Relaxed crystal structures

Al8C3N4 (R-3m), no spin, relaxed in r2SCAN:
{"group": "R-3m", "cell": {"a": 6.425, "c": 55.142}, "sites": [["Al", "6c", 0, 0, 0.3149], ["Al", "18h", 0.4991, 0.5009, 0.3153], ["Al", "6c", 0, 0, 0.0631], ["Al", "18h", 0.5009, 0.4991, 0.0627], ["Al", "6c", 0, 0, 0.2273], ["Al", "18h", 0.4959, 0.5041, 0.2251], ["Al", "6c", 0, 0, 0.1435], ["Al", "18h", 0.5055, 0.4945, 0.1506], ["C", "3a", 0, 0, 0], ["C", "9e", 0.5, 0, 0], ["N", "6c", 0, 0, 0.1927], ["C", "18h", 0.4996, 0.5004, 0.1893], ["C", "6c", 0, 0, 0.2812], ["N", "18h", 0.4999, 0.5001, 0.282], ["N", "6c", 0, 0, 0.0973], ["N", "18h", 0.4978, 0.5022, 0.0968]]}

ThCN (C2/m), relaxed in r2SCAN:
{"group": "C2/m", "cell": {"a": 6.923, "b": 4.007, "c": 7.383, "beta": 93.13}, "sites": [["Th", "4i", 0.3433, 0, 0.1984], ["C", "4i", 0.0268, 0, 0.4203], ["N", "4i", 0.6745, 0, 0.1215]]}

ThCN (C2/m), no spin, relaxed in r2SCAN:
{"group": "C2/m", "cell": {"a": 7.005, "b": 3.965, "c": 7.352, "beta": 94.67}, "sites": [["Th", "4i", 0.6811, 0, 0.1997], ["C", "4i", 0.0353, 0, 0.4244], ["N", "4i", 0.3457, 0, 0.1226]]}

Be5CN2 (I-4m2), relaxed in r2SCANh:
{"group": "I-4m2", "cell": {"a": 2.951, "c": 12.469}, "sites": [["Be", "4f", 0, 0.5, 0.0785], ["Be", "4f", 0, 0.5, 0.9043], ["Be", "2c", 0, 0.5, 0.25], ["C", "2a", 0, 0, 0], ["N", "4e", 0, 0, 0.3384]]}

Sc4Zr3N8 (R-3m), relaxed in r2SCAN:
{"group": "R-3m", "cell": {"a": 6.392, "c": 15.638}, "sites": [["Sc", "3b", 0, 0, 0.5], ["Sc", "9d", 0.5, 0, 0.5], ["Zr", "9e", 0.5, 0, 0], ["N", "6c", 0, 0, 0.2503], ["N", "18h", 0.4918, 0.5082, 0.2488]]}

Be4ZrN4 (I4/m), relaxed in r2SCAN:
{"group": "I4/m", "cell": {"a": 7.059, "c": 2.852}, "sites": [["Zr", "2a", 0, 0, 0], ["Be", "8h", 0.1799, 0.3527, 0], ["N", "8h", 0.4171, 0.2474, 0]]}

Li19Zr9CN17 (Cm), relaxed in r2SCAN:
{"group": "Cm", "cell": {"a": 17.108, "b": 9.874, "c": 7.888, "beta": 136.27}, "sites": [["Zr", "2a", 0, 0, 0], ["Zr", "2a", 0.334, 0, 0.0078], ["Zr", "2a", 0.6639, 0, -0.0046], ["Zr", "4b", -0.0013, 0.3331, -0.0005], ["Zr", "4b", 0.3295, 0.3341, -0.0049], ["Zr", "4b", 0.6673, 0.3352, 0.0093], ["C", "2a", 0.1846, 0, 0.2298], ["N", "2a", 0.516, 0, 0.2198], ["N", "2a", 0.849, 0, 0.2198], ["N", "4b", 0.1826, 0.3354, 0.2201], ["N", "4b", 0.5193, 0.3341, 0.2301], ["N", "4b", 0.8512, 0.3332, 0.2217], ["N", "2a", 0.1457, 0, 0.7661], ["N", "2a", 0.4817, 0, 0.7806], ["N", "2a", 0.8111, 0, 0.7751], ["N", "4b", 0.1466, 0.3361, 0.7766], ["N", "4b", 0.4788, 0.3321, 0.7763], ["N", "4b", 0.8093, 0.3355, 0.7699], ["Li", "2a", 0.3263, 0, 0.6225], ["Li", "2a", 0.6474, 0, 0.6138], ["Li", "2a", 0.9831, 0, 0.6221], ["Li", "4b", 0.317, 0.3362, 0.6188], ["Li", "4b", 0.6438, 0.3216, 0.6219], ["Li", "4b", 0.9828, 0.3311, 0.6184], ["Li", "2a", 0.0046, 0, 0.3773], ["Li", "2a", 0.3537, 0, 0.3869], ["Li", "2a", 0.681, 0, 0.3809], ["Li", "4b", 0.0134, 0.3344, 0.3798], ["Li", "4b", 0.3484, 0.3343, 0.3825], ["Li", "4b", 0.6839, 0.3168, 0.3835], ["Li", "2a", 0.1683, 0, 0.507]]}

Li25Zr12CN23 (Cm), relaxed in r2SCAN:
{"group": "Cm", "cell": {"a": 10.89, "b": 19.73, "c": 5.699, "beta": 89.95}, "sites": [["Zr", "2a", 0, 0, 0], ["Zr", "4b", 0.0028, 0.0817, 0.4937], ["Zr", "4b", -0.0008, 0.1664, -0.0053], ["Zr", "4b", 0.0001, 0.2488, 0.4962], ["Zr", "4b", 0.0013, 0.3327, -0.0049], ["Zr", "4b", 0.0043, 0.4157, 0.4952], ["Zr", "2a", 0.5058, 0, -0.0054], ["C", "2a", 0.1158, 0, 0.3211], ["N", "4b", 0.1167, 0.0834, 0.8318], ["N", "4b", 0.1118, 0.1691, 0.3296], ["N", "4b", 0.1117, 0.2506, 0.8294], ["N", "4b", 0.1117, 0.3346, 0.3278], ["N", "4b", 0.1129, 0.4166, 0.8269], ["N", "2a", 0.6125, 0, 0.3301], ["N", "2a", 0.387, 0, 0.6761], ["N", "4b", 0.3869, 0.0816, 0.1597], ["N", "4b", 0.3907, 0.1667, 0.6615], ["N", "4b", 0.3896, 0.2495, 0.1623], ["N", "4b", 0.3891, 0.332, 0.6644], ["N", "4b", 0.3885, 0.4156, 0.1592], ["N", "2a", 0.8887, 0, 0.6568], ["Li", "2a", 0.3155, 0, 0.3594], ["Li", "4b", 0.3118, 0.0892, 0.8145], ["Li", "4b", 0.3111, 0.1677, 0.3325], ["Li", "4b", 0.3089, 0.2495, 0.8305], ["Li", "4b", 0.3095, 0.3336, 0.3299], ["Li", "4b", 0.3099, 0.4164, 0.8251], ["Li", "2a", 0.8096, 0, 0.3273], ["Li", "2a", 0.1903, 0, 0.6527], ["Li", "4b", 0.1914, 0.092, 0.1703], ["Li", "4b", 0.1907, 0.1678, 0.6607], ["Li", "4b", 0.1922, 0.2503, 0.163], ["Li", "4b", 0.1934, 0.3326, 0.6628], ["Li", "4b", 0.1947, 0.416, 0.16], ["Li", "2a", 0.695, 0, 0.6598], ["Li", "2a", 0.2556, 0, 0.0111]]}

Li25Zr12CN23 (P1), relaxed in r2SCAN:
{"group": "P1", "cell": {"a": 10.892, "b": 11.272, "c": 5.695, "alpha": 90, "beta": 90, "gamma": 61.13}, "sites": [["Zr", "1a", 0, 0, 0], ["Zr", "1a", 0.9219, 0.1638, 0.5063], ["Zr", "1a", 0.8407, 0.3261, -0.0006], ["Zr", "1a", 0.7526, 0.495, 0.4992], ["Zr", "1a", 0.6727, 0.6593, 0.0001], ["Zr", "1a", 0.5891, 0.828, 0.5011], ["Zr", "1a", 0.508, -0.0046, -0.0001], ["Zr", "1a", 0.4232, 0.1639, 0.4993], ["Zr", "1a", 0.3375, 0.3313, -0.0009], ["Zr", "1a", 0.2534, 0.4967, 0.5005], ["Zr", "1a", 0.1698, 0.6646, 0.0013], ["Zr", "1a", 0.0836, 0.8296, 0.4994], ["N", "1a", 0.1212, -0.0072, 0.3258], ["C", "1a", 0.0366, 0.1598, 0.8369], ["N", "1a", 0.9459, 0.3335, 0.3364], ["N", "1a", 0.8627, 0.5003, 0.8343], ["N", "1a", 0.7796, 0.6648, 0.3334], ["N", "1a", 0.6982, 0.8301, 0.8328], ["N", "1a", 0.6148, -0.0039, 0.3357], ["N", "1a", 0.5321, 0.1626, 0.832], ["N", "1a", 0.4489, 0.3277, 0.333], ["N", "1a", 0.3658, 0.4946, 0.8344], ["N", "1a", 0.2822, 0.6605, 0.335], ["N", "1a", 0.2036, 0.8278, 0.837], ["N", "1a", 0.39, -0.0048, 0.6784], ["N", "1a", 0.3081, 0.1593, 0.1669], ["N", "1a", 0.2272, 0.3316, 0.6654], ["N", "1a", 0.1437, 0.4948, 0.1674], ["N", "1a", 0.0598, 0.6627, 0.6681], ["N", "1a", 0.9763, 0.8257, 0.1703], ["N", "1a", 0.8929, -0.0064, 0.6628], ["N", "1a", 0.8072, 0.1626, 0.1642], ["N", "1a", 0.7252, 0.33, 0.6646], ["N", "1a", 0.6397, 0.4993, 0.1687], ["N", "1a", 0.5597, 0.6623, 0.6665], ["N", "1a", 0.4687, 0.8346, 0.1666], ["Li", "1a", 0.3171, -0.0031, 0.3587], ["Li", "1a", 0.2255, 0.1762, 0.8185], ["Li", "1a", 0.1471, 0.3313, 0.3352], ["Li", "1a", 0.062, 0.4974, 0.8363], ["Li", "1a", 0.9791, 0.6611, 0.3337], ["Li", "1a", 0.8954, 0.8286, 0.8353], ["Li", "1a", 0.8116, -0.0029, 0.3332], ["Li", "1a", 0.7285, 0.1633, 0.8303], ["Li", "1a", 0.6468, 0.3285, 0.3316], ["Li", "1a", 0.5626, 0.4955, 0.8356], ["Li", "1a", 0.4803, 0.662, 0.3359], ["Li", "1a", 0.4045, 0.8156, 0.8254], ["Li", "1a", 0.195, -0.0106, 0.6436], ["Li", "1a", 0.1052, 0.1755, 0.1875], ["Li", "1a", 0.0246, 0.3371, 0.6628], ["Li", "1a", 0.9452, 0.4958, 0.1676], ["Li", "1a", 0.8617, 0.663, 0.6669], ["Li", "1a", 0.7803, 0.8282, 0.1688], ["Li", "1a", 0.6976, -0.005, 0.6654], ["Li", "1a", 0.6137, 0.1633, 0.1649], ["Li", "1a", 0.5297, 0.3304, 0.6659], ["Li", "1a", 0.446, 0.4963, 0.1682], ["Li", "1a", 0.3615, 0.6603, 0.6655], ["Li", "1a", 0.2823, 0.8175, 0.1816], ["Li", "1a", 0.2537, -0.0016, 0.0015]]}

Li25Zr12CN23 (Cm), relaxed in r2SCAN:
{"group": "Cm", "cell": {"a": 10.913, "b": 19.772, "c": 5.698, "beta": 89.87}, "sites": [["Zr", "2a", 0, 0, 0], ["Zr", "4b", 0.0126, 0.0815, 0.4926], ["Zr", "4b", 0.0061, 0.1669, -0.0095], ["Zr", "4b", 0.0067, 0.2482, 0.4932], ["Zr", "4b", 0.0104, 0.3329, -0.0069], ["Zr", "4b", 0.0204, 0.415, 0.4976], ["Zr", "2a", 0.4949, 0, 0.0047], ["C", "2a", 0.1237, 0, 0.3303], ["N", "4b", 0.1186, 0.0855, 0.8235], ["N", "4b", 0.1206, 0.1679, 0.3241], ["N", "4b", 0.1193, 0.25, 0.8253], ["N", "4b", 0.1215, 0.3342, 0.3258], ["N", "4b", 0.1191, 0.4164, 0.8261], ["N", "2a", 0.6184, 0, 0.3273], ["N", "2a", 0.3903, 0, 0.6648], ["N", "4b", 0.3974, 0.0862, 0.1602], ["N", "4b", 0.3975, 0.1655, 0.6576], ["N", "4b", 0.3977, 0.25, 0.1599], ["N", "4b", 0.3956, 0.3309, 0.661], ["N", "4b", 0.3952, 0.4163, 0.1562], ["N", "2a", 0.8947, 0, 0.66], ["Li", "4b", 0.2921, 0.0522, 0.4161], ["Li", "4b", 0.3197, 0.0869, 0.8296], ["Li", "4b", 0.319, 0.17, 0.3219], ["Li", "4b", 0.3172, 0.2482, 0.829], ["Li", "4b", 0.3165, 0.3349, 0.3257], ["Li", "4b", 0.317, 0.4149, 0.8188], ["Li", "2a", 0.815, 0, 0.3363], ["Li", "2a", 0.1941, 0, 0.7108], ["Li", "4b", 0.1944, 0.0861, 0.1312], ["Li", "4b", 0.1988, 0.1683, 0.658], ["Li", "4b", 0.1994, 0.2505, 0.1601], ["Li", "4b", 0.2027, 0.33, 0.6602], ["Li", "4b", 0.201, 0.4186, 0.1505], ["Li", "2a", 0.7007, 0, 0.677]]}
